Relaxed surfaces of LaSc2Te4 (Pnma)

Miller indices refer to the conventional cell with roughly a = 13.0 Å, b = 4.2 Å, c = 15.3 Å. A slab's termination, or an adsorbate's site, needn't be the most stable one. Unless it was free, the lattice is the bulk crystal's, which may come from another functional.

A (112) slab (12 La, 24 Sc and 48 Te atoms), relaxed in r2SCAN+rVV10:
84
Lattice="13.6857 0 0 2.5577 17.1926 0 0 0 26.2132" pbc="T T F"
Te 9.595 12.038 7.776
Te 10.083 7.891 8.18
Te 13.509 10.062 8.16
Te 3.903 2.98 8.395
Te 2.38 13.414 8.423
Te 5.416 16.467 8.438
La 7.534 9.727 8.52
Te 6.013 6.88 8.744
La 13.191 7.091 9.22
Te 11.239 4.385 9.284
Sc 8.643 5.647 9.344
Sc 1.699 1.624 9.603
Sc 2.15 10.803 9.628
Sc 10.101 14.051 9.634
Sc 11.04 10.266 9.657
Sc 4.857 13.975 9.694
Te 7.524 3.039 9.803
Sc 3.697 5.379 9.885
La 5.372 0.564 10.085
Te 12.767 0.561 10.284
Sc 10.156 1.949 10.336
Te 5.027 11.085 10.368
Te 11.421 16.502 10.404
Te 2.476 8.009 10.476
Te 1.035 4.366 10.592
La 14.359 14.649 10.823
Te 7.643 14.457 10.864
Te 11.666 12.553 11.343
Te 8.575 9.988 11.408
La 5.848 8.105 11.792
Te 12.181 8.414 11.853
Te 2.826 1.071 12.12
Te 8.69 6.179 12.069
Te 14.984 11.666 12.154
Te 3.848 14.656 12.192
Te 4.809 5.03 12.443
La 11.995 5.128 12.472
Sc 7.399 3.693 12.723
Sc 8.992 12.526 12.663
Sc 0.231 0.009 12.978
Sc 14.802 8.934 13.044
Te 10.025 2.576 13.057
Te 6.218 1.116 13.156
Sc 2.326 3.682 13.235
Sc 3.999 11.95 13.169
Sc 8.844 -0.001 13.49
Sc 9.809 8.358 13.55
La 6.806 15.756 13.741
Te 13.992 15.854 13.77
Te 1.268 6.228 14.022
Te 13.417 2.62 14.093
Te 3.817 9.218 14.059
Te 10.111 14.705 14.144
Te 6.621 12.47 14.361
La 12.953 12.78 14.421
Te 10.226 10.897 14.805
Te 7.135 8.331 14.87
Te 11.158 6.427 15.349
La 4.442 6.235 15.39
Te 4.081 16.518 15.621
Te 2.639 12.875 15.737
Te 7.38 4.382 15.81
Te 13.774 9.8 15.846
Sc 6.088 1.742 15.877
Te 3.477 3.131 15.929
La 10.871 3.128 16.128
Sc 15.104 15.505 16.328
Te 8.72 0.653 16.41
Sc 13.944 6.909 16.519
Sc 0.859 2.067 16.61
Sc 8.7 6.833 16.58
Sc 2.966 10.082 16.585
Sc 7.761 10.618 16.556
Sc 10.158 15.237 16.869
Te 7.562 16.499 16.929
La 5.61 13.793 16.993
Te 12.788 14.004 17.469
La 11.267 11.157 17.694
Te 12.341 0.712 17.818
Te 13.385 4.417 17.775
Te 2.735 7.47 17.79
Te 8.718 12.993 18.033
Te 5.292 10.822 18.053
Te 9.206 8.846 18.437

A (014) slab (16 La, 32 Sc and 64 Te atoms), relaxed in r2SCAN+rVV10 with the first 42 atoms held:
112
Lattice="13.0306 0 0 0 22.6308 0 0 0 26.6062" pbc="T T F"
La 3.423 0.518 11.324
Te 11.733 6.173 11.321
Te 4.867 3.486 11.477
Sc 5.374 6.347 11.512
Te 6.078 9.155 11.489
Te 9.132 11.992 11.498
Sc 5.839 17.875 11.745
Sc 12.354 1.174 12.045
Te 2.617 7.057 12.292
Te 12.593 9.894 12.3
Sc 11.889 12.702 12.277
Te 11.382 15.563 12.313
Te 5.217 12.876 12.469
La 9.939 18.531 12.466
La 3.092 10.287 12.732
Te 7.813 15.942 12.729
Te 1.648 13.255 12.885
Sc 1.142 16.116 12.921
Te 0.438 18.924 12.898
Te 10.414 21.761 12.906
Sc 0.677 5.013 13.153
Sc 7.192 10.943 13.453
Te 8.163 2.701 13.721
Te 3.898 16.826 13.7
Te 6.953 19.662 13.709
Sc 7.657 22.47 13.686
Te 1.298 0.014 13.877
La 9.607 5.669 13.874
Te 11.733 3.08 14.137
La 3.423 20.055 14.14
Te 4.867 0.393 14.293
Sc 5.374 3.254 14.329
Te 6.078 6.062 14.306
Te 9.132 8.898 14.314
Sc 5.839 14.781 14.562
Sc 12.354 20.712 14.861
Te 2.617 3.964 15.108
Te 12.593 6.8 15.117
Sc 11.889 9.608 15.094
Te 11.382 12.469 15.129
Te 5.217 9.783 15.285
La 9.939 15.438 15.283
Te 6.882 3.473 7.86
Te 8.051 8.886 7.88
Te 1.061 5.793 8.03
Te 3.881 0.624 8.129
Sc 7.284 6.193 8.334
Te 9.305 14.76 8.337
La 9.817 11.642 8.417
Te 5.945 12.339 8.366
Te 11.722 9.173 8.549
La 3.653 3.78 8.625
Te 4.621 6.831 8.669
Sc 5.395 9.623 8.873
Sc 5.476 21.239 9.196
Te 11.179 18.508 9.301
Te 12.695 12.942 9.401
Sc 12.443 4.195 9.544
Te 2.625 10.252 9.497
Sc 11.844 15.649 9.597
Te 5.433 16.017 9.584
Te 7.63 19.446 9.738
La 10.114 21.637 9.839
Te 10.426 2.233 9.941
Te 1.608 16.394 9.95
Sc 8.217 16.751 9.87
Te 0.304 21.967 9.945
La 3.129 13.452 9.967
Sc 0.69 8.038 10.116
Sc 0.824 19.17 10.195
Sc 7.149 13.832 10.501
Sc 7.661 3.047 10.645
Te 7.006 0.247 10.86
Te 8.179 5.847 10.928
Te 3.703 19.858 10.856
La 9.631 8.746 10.995
Te 1.375 3.042 11.088
Te 7.89 12.913 15.518
La 3.116 7.209 15.611
Te 1.663 10.108 15.678
Te 0.491 15.709 15.747
Te 10.218 18.729 15.751
Sc 1.145 12.908 15.961
Sc 0.634 2.124 16.105
Sc 7.34 19.416 16.411
Sc 7.205 7.917 16.49
La 9.644 2.503 16.64
Te 3.911 13.723 16.665
Te 6.82 16.619 16.661
Sc 1.702 21.836 16.736
Te 8.123 22.192 16.656
La 3.599 16.949 16.767
Te 1.114 19.141 16.868
Sc 5.328 0.306 17.009
Te 11.949 22.569 17.022
Te 9.14 5.704 17.109
Sc 5.927 11.761 17.062
Te 6.18 3.014 17.205
Te 4.664 20.078 17.306
Sc 11.991 17.347 17.411
Sc 11.911 6.332 17.733
Te 11.136 9.125 17.938
La 10.169 12.176 17.981
Te 5.206 6.782 18.057
Te 12.461 3.616 18.24
La 3.302 4.314 18.189
Te 2.789 1.196 18.269
Sc 0.769 9.762 18.272
Te 10.396 15.332 18.478
Te 7.576 10.163 18.576
Te 1.535 7.069 18.726
Te 0.367 12.483 18.746

A (311) slab (16 La, 32 Sc and 64 Te atoms), relaxed in r2SCAN+rVV10:
112
Lattice="15.7995 0 0 -3.3233 17.7839 0 0 0 28.2722" pbc="T T F"
Te 4.434 2.004 7.944
Sc 5.5 12.27 8.479
Te 3.536 16.885 8.8
Sc 2.28 3.489 8.909
Te -0.093 5.168 8.972
Te 7.008 14.418 9.149
Sc 7.003 1.904 9.338
Te 7.104 4.856 9.279
Te 13.744 10.42 9.287
Te 3.073 12.679 9.55
La 4.978 7.273 9.552
Te 2.127 8.826 9.61
Te 11.402 15.763 9.613
La 13.189 7.054 9.695
Te 9.946 1.975 9.839
Te 6.522 10.11 9.755
Te 10.192 11.7 9.816
Te -0.453 14.115 9.764
Sc 12.575 13.171 9.856
Sc 0.547 11.36 10.062
La 0.679 17.324 10.173
Te 1.189 1.393 10.259
Te 10.12 7.665 10.423
Sc 9.693 4.787 10.502
La 8.506 16.82 10.541
Sc 4.507 15.007 10.729
Te 3.426 4.914 10.991
Sc 14.957 3.204 11.073
Sc 1.121 6.655 11.323
Sc 7.866 12.399 11.261
Te 12.414 4.462 11.458
Te 5.812 1.744 11.9
La 3.908 10.268 11.966
Sc 6.042 4.726 12.123
La 11.775 10 12.074
Te -1.279 8.097 12.203
Te 5.853 17.052 12.339
Te 13.703 0.854 12.507
Te 5.963 7.623 12.473
Te 2.25 15.445 12.522
Sc 11.682 15.948 12.465
Te 12.766 13.196 12.667
Sc -0.314 14.164 12.736
Te 5.428 13.081 12.793
Te 9.102 14.573 12.788
Te -1.357 16.87 12.85
Te 0.969 11.51 12.864
La 2.835 2.342 13.104
Te 8.732 4.673 13.124
Sc 8.816 7.646 13.072
La 10.658 1.99 13.244
Te 0.35 4.491 13.211
Te 8.829 10.571 13.452
Te 2.318 7.765 13.746
Sc 13.631 5.805 13.758
Sc 3.522 17.654 13.932
Sc 6.739 15.169 14.34
Te 11.266 7.274 14.526
Sc -0.047 9.233 14.514
Te 4.755 4.468 14.82
La 2.926 13.048 15.029
Te 4.852 10.366 15.148
Te 13.234 10.547 15.062
Sc 4.768 7.392 15.2
La 10.749 12.697 15.168
Te 12.615 3.529 15.408
Te 11.618 15.953 15.422
Te 4.482 0.465 15.484
Sc 13.898 0.874 15.536
Te 8.156 1.958 15.479
Te 0.818 1.843 15.605
Te 7.621 7.416 15.799
Te -0.119 14.185 15.765
Sc -1.421 16.875 15.807
Te 8.011 17.377 15.75
Te 4.407 15.771 15.933
Te -0.937 6.941 16.069
Sc 7.542 10.313 16.149
La 1.809 5.039 16.198
La 9.676 4.771 16.306
Te 7.772 13.295 16.372
Te 1.17 10.577 16.814
Sc 12.462 8.384 16.949
Sc 5.718 2.64 17.011
Sc -1.373 11.834 17.199
Te 10.158 10.124 17.282
Sc 9.077 0.032 17.543
La 1.754 16.002 17.732
Te 3.464 7.374 17.849
Sc 3.891 10.251 17.771
Te 12.395 13.646 18.013
La 9.582 15.499 18.099
Sc 13.037 3.678 18.21
Sc 1.009 1.868 18.416
Te 3.638 13.063 18.433
Te 14.037 0.923 18.508
Te 3.392 3.339 18.456
Te 7.062 4.929 18.518
La 0.395 7.985 18.577
Te 10.511 2.36 18.722
Te 11.457 6.213 18.662
La 8.606 7.765 18.72
Te -1.141 17.06 18.659
Sc 6.581 13.134 18.935
Te -0.16 4.618 18.985
Te 6.48 10.182 18.993
Te 6.576 0.621 19.123
Te 13.677 9.87 19.3
Sc 11.304 11.55 19.364
Te 6.725 15.938 19.472
Sc 8.084 2.768 19.794
Te 9.15 13.035 20.329

A (101) slab (8 La, 16 Sc and 32 Te atoms), relaxed in r2SCAN+rVV10 with the first 28 atoms held:
56
Lattice="4.1835 0 0 0 20.0478 0 0 0 34.6655" pbc="T T F"
Te 1.046 3.596 12.724
Te 1.046 10.038 13.504
Sc 1.046 0.854 13.603
La 3.138 15.788 14.362
Sc 3.138 11.757 14.631
Te 3.138 6.468 14.821
Te 1.046 18.347 14.97
Te 3.138 1.701 15.476
Te 1.046 13.58 15.625
Sc 1.046 8.291 15.815
La 1.046 4.259 16.085
Sc 3.138 19.194 16.844
Te 3.138 10.01 16.943
Te 3.138 16.452 17.723
Te 1.046 6.997 18.388
Sc 1.046 14.571 18.405
Te 3.138 3.593 18.555
Te 1.046 19.893 18.799
Te 3.138 12.758 19.29
La 1.046 10.215 19.565
Sc 3.138 6.031 20.141
Sc 1.046 2.439 20.209
La 3.138 18.303 20.784
Te 1.046 15.76 21.06
Te 3.138 8.624 21.55
Te 1.046 4.876 21.795
Sc 3.138 13.946 21.944
Te 3.138 1.472 21.961
Te 3.138 7.983 7.825
Te 1.046 18.976 8.512
Sc 1.046 6.307 8.606
Te 3.138 15.158 8.608
Te 1.046 11.417 9.014
Te 3.138 4.154 9.144
La 1.046 1.706 9.942
Sc 3.138 17.615 10
Sc 1.046 14.017 10.215
La 3.138 9.942 10.731
Te 1.046 7.26 11.247
Te 3.138 0.086 11.763
Te 1.046 16.49 11.863
Sc 3.138 5.398 11.954
Te 3.138 13.144 12.165
Te 1.046 11.938 22.436
Te 1.046 18.63 23.348
Sc 1.046 9.228 23.743
La 3.138 3.987 24.09
Sc 3.138 0.211 24.683
Te 3.138 15.162 24.73
Te 1.046 6.223 25.227
La 1.046 12.842 25.34
Te 1.046 2.013 25.597
Sc 1.046 17.054 25.636
Te 3.138 10.473 25.655
Sc 3.138 7.787 26.028
Te 3.138 18.466 26.965

A (213) slab (16 La, 32 Sc and 64 Te atoms), relaxed in r2SCAN+rVV10:
112
Lattice="15.4856 0 0 6.7812 18.5379 0 0 0 27.3211" pbc="T T F"
Te 8.009 15.722 8.097
Te 10.578 8.72 8.254
Sc 17.681 17.298 8.375
Te 5.199 6.824 8.518
Te 14.87 9.181 8.614
La 12.532 11.245 8.717
Te 14.844 13.322 8.722
Sc 7.792 7.874 8.807
Te 15.021 17.696 8.772
Te 11.385 4.671 8.88
La 9.39 2.18 9.084
Te 11.158 18.265 9.086
Sc 12.936 7.087 9.161
Sc 7.592 13.189 9.168
Te 7.032 10.446 9.321
Te 12.358 0.757 9.52
Te 15.354 5.536 9.476
Te 6.178 3.073 9.721
Te 18.447 10.914 9.697
Te 18.464 15.157 9.766
Sc 13.768 3.227 9.952
La 17.904 7.786 10.019
Sc 10.244 15.806 9.997
Sc 3.489 2.075 10.33
La 21.45 16.975 10.329
Te 0.629 1.42 10.364
Te 10.065 12.891 10.405
Sc 15.754 11.221 10.579
Sc 15.525 15.349 10.591
Sc 5.663 5.591 11.117
Te 8.419 6.711 11.252
Te 5.939 13.783 11.255
La 6.751 0.253 11.417
La 9.96 9.66 11.411
Te 2.897 4.734 11.47
Sc 5.127 10.937 11.559
Te 12.745 15.645 11.675
Sc 10.726 4.961 11.803
Te 12.963 11.115 11.793
Te 12.424 7.301 11.877
Te 9.092 2.575 12.067
Te 4.761 8.166 12.31
Te 8.751 16.337 12.272
Sc 11.51 0.998 12.454
Te 13.059 3.465 12.613
Te 16.164 8.953 12.594
Te 16.128 13.276 12.616
Te 16.535 17.21 12.652
La 15.405 5.761 12.825
Te 3.891 1.092 12.932
Sc 8.362 13.528 12.901
La 18.983 14.919 13.033
Sc 1.032 0.371 13.129
Te 7.558 10.793 13.323
Te 20.573 17.848 13.32
Sc 13.329 13.447 13.453
Sc 13.459 9.102 13.868
Te 6.214 4.701 14.001
Te 19.229 11.756 13.998
Sc 3.488 3.64 14.192
La 7.804 7.629 14.288
Te 16.115 2.919 14.389
Sc 18.426 9.021 14.42
La 11.383 16.788 14.497
Te 6.948 0.546 14.708
Te 10.252 5.339 14.669
Te 10.66 9.272 14.705
Te 10.623 13.596 14.727
Sc 8.496 3.013 14.867
Te 2.551 6.212 15.049
Te 6.541 14.383 15.011
Te 10.914 1.436 15.255
Te 14.364 15.248 15.444
Te 13.825 11.434 15.529
Sc 16.061 17.588 15.518
Te 14.043 6.903 15.646
Sc 6.175 11.612 15.762
La 13.255 3.758 15.904
La 16.827 12.888 15.911
Te 8.405 17.815 15.852
Te 5.363 8.766 16.066
Te 18.369 15.837 16.069
Sc 21.124 16.958 16.204
Sc 11.262 7.2 16.73
Sc 11.034 11.328 16.743
Te 16.723 9.657 16.916
Sc 1.032 1.936 16.991
Te 3.891 2.591 16.957
La 5.337 5.573 16.992
Sc 16.543 6.743 17.324
La 8.883 14.763 17.303
Sc 6.239 0.784 17.37
Te 13.828 0.938 17.6
Te 8.323 7.392 17.555
Te 8.341 11.635 17.625
Te 7.649 3.254 17.801
Te 11.434 17.013 17.845
Te 19.756 12.103 18
La 10.616 1.831 18.237
Te 15.63 4.284 18.235
Sc 3.71 9.36 18.153
Sc 13.851 15.462 18.16
Te 15.403 17.877 18.442
Te 11.767 4.853 18.549
Sc 18.995 14.675 18.514
Te 11.943 9.227 18.599
La 14.255 11.304 18.604
Te 11.918 13.368 18.707
Te 6.103 15.725 18.803
Sc 9.107 5.251 18.946
Te 16.209 13.829 19.067
Te 3.293 6.827 19.224

A (302) slab (12 La, 24 Sc and 48 Te atoms), relaxed in r2SCAN+rVV10 with the first 34 atoms held:
84
Lattice="4.1835 0 0 0 52.6143 0 0 0 27.5413" pbc="T T F"
Te 1.046 25.646 11.593
Te 1.046 10.333 11.709
Te 3.138 35.978 11.684
Te 1.046 3.728 12.084
Te 3.138 29.372 12.059
Te 3.138 14.06 12.175
Te 1.046 32.747 12.536
Te 3.138 47.783 12.453
Te 3.138 52.588 12.707
Te 1.046 21.16 13.036
La 3.138 23.71 13.244
Sc 3.138 45.017 13.315
Sc 3.138 5.204 13.515
Sc 1.046 27.927 13.466
La 1.046 50.181 13.532
Sc 3.138 19.213 13.563
Te 3.138 42.158 13.662
Te 1.046 17.237 13.879
Sc 1.046 1.577 14.026
La 3.138 9.214 14.009
Sc 1.046 40.182 13.978
Sc 3.138 31.468 14.075
Sc 1.046 14.379 14.227
La 1.046 35.685 14.297
Te 3.138 38.235 14.506
Te 1.046 6.807 14.835
Te 3.138 26.648 15.005
Te 1.046 11.612 15.089
Te 1.046 45.335 15.367
Te 3.138 3.053 15.457
Te 1.046 30.023 15.482
Te 3.138 49.062 15.832
Te 1.046 23.417 15.858
Te 3.138 33.749 15.948
Te 1.046 5.777 8.02
Te 1.046 36.625 8.209
Te 3.138 9.655 8.26
Te 3.138 28.129 8.397
Te 1.046 13.494 8.909
Te 1.046 1.387 8.951
Te 3.138 32.69 8.965
La 3.138 4.064 9.546
Sc 1.046 8.205 9.591
Te 3.138 22.716 9.741
Sc 3.138 25.659 9.72
La 1.046 30.24 9.74
Sc 3.138 37.887 9.695
Te 1.046 50.17 9.947
Sc 3.138 52.224 9.867
Sc 3.138 11.845 10.073
Sc 1.046 34.414 10.112
Sc 1.046 20.726 10.291
Te 3.138 18.652 10.415
La 3.138 42.096 10.665
Sc 1.046 47.397 10.691
La 1.046 16.077 10.789
Te 1.046 39.642 10.908
Te 1.046 44.569 10.994
Te 3.138 7.008 11.347
Te 1.046 52.387 16.194
Te 3.138 14.826 16.547
Te 3.138 19.753 16.633
La 3.138 43.318 16.752
Sc 3.138 11.999 16.85
La 1.046 17.299 16.876
Te 1.046 40.743 17.126
Sc 3.138 38.669 17.25
Sc 3.138 24.982 17.43
Sc 1.046 47.55 17.468
Te 3.138 9.225 17.594
Sc 1.046 7.171 17.675
Sc 1.046 21.508 17.846
La 3.138 29.155 17.801
Sc 1.046 33.736 17.822
Te 1.046 36.679 17.8
La 1.046 2.717 17.996
Sc 3.138 51.19 17.95
Te 3.138 5.394 18.591
Te 1.046 26.705 18.576
Te 3.138 45.901 18.632
Te 1.046 31.267 19.144
Te 3.138 22.77 19.332
Te 1.046 49.74 19.281
Te 3.138 1.004 19.521

A (312) slab (16 La, 32 Sc and 64 Te atoms), relaxed in r2SCAN+rVV10:
112
Lattice="17.3818 0 0 -6.0414 17.0533 0 0 0 27.1572" pbc="T T F"
Te 5.353 15.514 7.694
Te 3.194 5.351 8.138
Te 10.758 3.835 8.406
Te -1.769 7.849 8.628
Te 8.97 13.387 8.658
Te 15.641 0.551 8.805
Te 12.824 12.749 8.774
Sc 0.778 6.531 8.893
La 12.767 9.294 8.882
Te 9.551 9.312 9.019
Sc 9.882 6.429 9.059
La 12.485 1.155 9.151
Sc 11.108 15.196 9.165
Sc 2.973 15.689 9.19
Te 5.956 2.894 9.5
Te -3.687 16.572 9.602
Te -0.304 11.761 9.821
Sc 6.505 13.939 9.863
Te 0.238 15.639 9.927
Te -0.159 4.217 9.98
Sc 5.352 5.654 9.965
Sc -2.228 14.066 9.966
Te 5.152 8.6 10.082
La 2.683 10.657 10.183
La 2.862 2.782 10.326
Sc 14.856 5.668 10.506
Te 9.588 0.916 10.608
Te 12.168 6.587 10.578
Te 3.739 13.67 10.936
Te 8.069 6.049 11.148
La 10.462 11.789 11.087
Te 1.324 7.986 11.193
Sc -1.235 9.366 11.232
Sc 7.739 8.983 11.361
Sc 6.816 1.073 11.528
Te 13.741 3.075 11.576
Te 13.437 10.365 11.622
Te 6.986 16.055 11.613
Sc 15.455 0.65 11.665
La 10.514 3.788 11.769
Te 7.264 11.896 11.942
Te 10.815 15.101 11.957
Te 3.976 5.174 12.375
La 0.791 13.301 12.537
Te 0.511 1.916 12.588
Sc -4.075 16.456 12.566
Sc 4.286 16.027 12.706
Sc 3.709 8.133 12.752
Te -2.43 14.022 12.794
Te 4.287 1.065 12.875
Te -1.958 7.008 12.87
Sc 12.671 7.942 13.036
La 0.802 5.25 13.09
Te 9.969 8.929 13.262
Te 3.043 10.929 13.254
Te 7.718 3.154 13.437
Te 1.609 16.265 13.72
Te 6.284 8.489 13.903
Te -0.643 10.49 13.895
Sc -3.345 11.477 14.121
La 8.525 14.169 14.067
Te 11.081 1.301 14.282
Te 11.285 12.411 14.287
Te 11.756 5.396 14.363
Sc 5.618 11.285 14.406
Sc 5.041 3.392 14.451
Te 14.857 0.449 14.569
Sc 13.401 2.963 14.591
La 8.536 6.118 14.621
Te 5.351 14.245 14.782
Te -1.489 4.318 15.2
Te 2.063 7.523 15.215
La -1.187 15.631 15.388
Sc -0.087 1.716 15.492
Te 2.341 3.364 15.544
Te 13.271 9.054 15.535
Sc 8.552 1.293 15.629
Te -4.414 16.344 15.581
Sc 1.587 10.436 15.796
Sc 10.562 10.053 15.925
Te 8.002 11.433 15.964
Te 1.257 13.37 16.009
La -1.135 7.63 16.07
Te 5.587 5.748 16.221
Te 5.78 1.449 16.549
Te -2.841 12.831 16.579
Sc 11.853 13.751 16.651
La 6.465 16.637 16.831
La 6.643 8.762 16.974
Te 4.175 10.819 17.076
Te 9.088 3.78 17.23
Sc 11.554 5.353 17.191
Sc 3.975 13.764 17.192
Te 9.486 15.202 17.177
Sc 2.822 5.479 17.294
Te 9.631 7.658 17.336
Te 13.014 2.847 17.555
Te 3.371 16.525 17.657
La 2.883 1.211 18.006
Sc 6.354 3.73 17.967
Sc 15.601 4.223 17.993
Te -0.225 10.107 18.139
Sc -0.556 12.99 18.098
La -3.44 10.125 18.275
Sc 8.548 12.888 18.264
Te -0.273 1.814 18.352
Te 13.884 6.67 18.383
Te 0.356 6.031 18.499
Te 11.096 11.57 18.53
Te -1.431 15.584 18.751
Te 6.132 14.068 19.019
Te 3.973 3.905 19.463

A (301) slab (12 La, 24 Sc and 48 Te atoms), relaxed in r2SCAN+rVV10 with the first 38 atoms held:
84
Lattice="4.1835 0 0 0 47.5277 0 0 0 29.6699" pbc="T T F"
La 1.046 32.816 12.225
Te 3.138 42.486 12.229
Te 1.046 39.145 12.287
Sc 3.138 47.388 12.473
Sc 1.046 16.103 12.727
Te 1.046 13.211 12.905
Te 1.046 27.673 12.853
Te 1.046 18.962 13.071
Sc 3.138 20.957 13.234
Te 1.046 22.973 13.186
Te 1.046 45.65 13.496
La 1.046 3.904 13.693
Sc 1.046 36.593 13.66
La 3.138 25.4 13.995
Sc 3.138 40.238 14.028
Te 3.138 31.182 14.193
Te 3.138 6.33 14.503
Sc 1.046 8.347 14.455
Te 3.138 10.341 14.618
Te 3.138 1.63 14.836
Te 3.138 16.092 14.783
Sc 3.138 13.201 14.962
Sc 1.046 29.443 15.215
Te 3.138 37.686 15.402
Te 1.046 34.345 15.46
La 3.138 44.015 15.463
Te 1.046 41.481 15.691
Te 3.138 20.699 16.174
La 1.046 18.165 16.402
Te 3.138 27.834 16.406
Te 1.046 24.493 16.464
Sc 3.138 32.737 16.65
Sc 1.046 1.451 16.904
Te 1.046 13.021 17.03
Te 1.046 46.087 17.083
Te 1.046 4.31 17.248
Sc 3.138 6.305 17.411
Te 1.046 8.321 17.363
Te 3.138 2.491 7.797
Te 1.046 6.408 7.998
Te 1.046 28.043 8.564
La 1.046 0.236 8.677
Te 1.046 33.677 8.746
Te 1.046 37.651 8.66
Te 1.046 42.097 8.732
Sc 1.046 30.798 8.915
Sc 3.138 35.688 9.134
Sc 1.046 3.852 9.347
Sc 3.138 7.168 9.802
La 3.138 40.027 9.875
Te 3.138 45.701 9.871
Te 3.138 21.094 9.96
La 1.046 18.676 10.067
Sc 1.046 23.049 10.418
Te 3.138 25.021 10.436
Te 3.138 16.294 10.6
Sc 3.138 27.857 10.585
Te 3.138 30.805 10.726
Sc 1.046 43.942 10.902
Te 3.138 4.772 11.227
Te 1.046 8.622 11.342
Te 1.046 1.594 11.406
La 3.138 11.055 11.704
Te 3.138 35.369 11.97
Te 1.046 31.121 17.837
La 1.046 36.751 17.82
La 3.138 10.778 17.897
Sc 1.046 21.967 18.02
Te 3.138 16.18 18.286
Sc 3.138 25.465 18.309
Sc 1.046 41.146 18.533
Te 3.138 34.654 18.865
Te 3.138 43.164 18.919
Sc 3.138 46.081 18.877
Te 3.138 1.315 18.998
Te 3.138 39.182 19.009
La 3.138 29.136 19.148
Te 1.046 19.502 19.493
Sc 1.046 14.46 19.652
Te 3.138 23.022 19.674
Te 1.046 26.841 19.896
Te 3.138 12.636 20.463
Sc 3.138 17.756 20.553
Te 1.046 16.3 21.866

A (310) slab (16 La, 32 Sc and 64 Te atoms), relaxed in r2SCAN+rVV10:
112
Lattice="15.2355 0 0 0 18.0918 0 0 0 29.2766" pbc="T T F"
Te 3.203 6.942 8.414
Sc 6.22 16.877 8.493
Te 8.214 0.633 8.674
Te 5.202 3.644 8.955
Te 6.599 9.271 9.199
Te 8.826 5.962 9.29
Sc 5.912 6.406 9.349
Te 7.135 14.55 9.562
Sc 1.552 8.787 9.692
Te 10.176 11.577 9.742
La 5.041 12.067 9.711
La 10.053 2.881 9.845
Sc 9.439 8.809 9.896
Te 4.086 17.674 9.929
Te 14.847 10.897 10.17
Te 2.532 14.068 10.265
Te 11.991 7.796 10.423
Sc 6.137 1.589 10.725
Te 1.05 1.662 10.747
Te 13.893 16.399 10.7
La 2.791 4.585 10.812
Sc 8.673 16.711 10.847
Sc 1.52 16.837 10.937
La 12.636 13.07 11.137
Te 12.737 3.931 11.177
Te 0.489 6.905 11.331
Sc 13.565 1.153 11.4
Te 3.312 10.017 11.449
Te 10.812 0.355 11.786
Te 8.034 3.461 12.042
Te 5.21 6.448 12.098
Sc 6.009 9.346 12.149
Sc 13.845 8.93 12.224
Sc 1.454 12.112 12.201
La 4.93 15.201 12.189
La 10.309 5.852 12.438
Te 6.515 12.221 12.409
Sc 9.355 11.726 12.493
Te 8.765 8.824 12.63
Te 10.078 14.609 12.606
Te 6.971 17.728 12.78
Te 4.356 2.454 12.911
Te 11.985 10.857 13.364
Te 14.758 13.92 13.409
Te 2.47 16.937 13.609
Sc 1.699 1.69 13.686
Sc 9.002 1.422 13.837
La 2.653 7.585 13.784
Te 1.199 4.527 13.851
La 12.602 16.319 13.88
Sc 13.508 4.123 13.99
Sc 6.222 4.41 13.994
Te 14.103 1.209 14.138
Te 0.564 10.082 14.156
Te 12.814 6.972 14.269
Te 3.27 12.996 14.322
Te 10.888 3.306 14.955
Te 5.196 9.329 15.008
Te 8.181 6.219 15.12
Te 6.485 15.093 15.139
Sc 13.84 11.891 15.283
Sc 5.89 12.178 15.287
Te 8.816 11.774 15.426
Sc 1.384 14.879 15.44
La 4.984 18.074 15.397
La 10.271 8.717 15.493
Sc 9.317 14.611 15.591
Te 10.088 17.456 15.667
Te 7.14 2.381 15.867
Te 4.367 5.444 15.912
Te 11.974 13.847 16.366
Te 14.589 16.666 16.497
Te 1.147 7.477 16.646
Te 2.46 1.692 16.67
Sc 1.737 4.576 16.784
La 2.691 10.449 16.839
Te 14.132 4.08 16.868
La 12.548 1.1 17.087
Sc 9.072 4.189 17.076
Sc 13.627 6.955 17.128
Sc 6.228 7.371 17.053
Te 12.828 9.853 17.179
Te 0.417 12.84 17.235
Te 3.195 15.947 17.491
Te 10.93 6.285 17.827
Te 8.107 9.397 17.946
Sc 5.948 15.149 17.877
La 5.018 3.232 18.14
Te 5.119 12.37 18.1
Sc 9.138 17.557 18.34
Sc 1.055 17.683 18.429
La 10.409 11.716 18.464
Te 8.668 14.639 18.529
Sc 13.754 14.712 18.552
Te 6.275 17.995 18.576
Te 4.373 8.505 18.854
Te 10.15 2.233 19.011
Te 7.229 5.404 19.107
Te 11.704 16.72 19.347
Sc 1.821 7.492 19.381
La 2.435 13.42 19.431
Te 2.558 4.725 19.535
La 12.658 4.234 19.566
Sc 9.17 7.514 19.585
Te 14.753 1.751 19.714
Sc 13.529 9.895 19.928
Te 1.208 10.339 19.987
Te 14.217 7.031 20.078
Te 12.82 12.657 20.321
Te 0.596 15.668 20.602
Sc 13.838 17.516 20.784
Te 10.821 9.359 20.863
